Relaxed crystal structures

Li2CoSnS4 (Pc), relaxed in r2SCAN:
{"group": "Pc", "cell": {"a": 6.368, "b": 6.708, "c": 10.182, "beta": 128.7}, "sites": [["Li", "2a", 0, 0.1624, 0], ["Li", "2a", 0.2532, 0.3362, 0.7529], ["Co", "2a", 0.5019, 0.1721, 0.5041], ["Sn", "2a", 0.7454, 0.3285, 0.25], ["S", "2a", 0.1355, 0.1754, 0.4994], ["S", "2a", 0.3769, 0.3168, 0.2607], ["S", "2a", 0.6194, 0.1506, 0.004], ["S", "2a", 0.8565, 0.3304, 0.7406]]}

(H3O)CoCl3 (P63), relaxed in r2SCAN:
{"group": "P6_3", "cell": {"a": 6.944, "c": 6.032}, "sites": [["Co", "2a", 0, 0, 0], ["O", "2b", "1/3", "2/3", 0.1808], ["H", "6c", 0.1989, 0.6778, 0.2226], ["Cl", "6c", 0.0744, 0.3062, 0.7488]]}
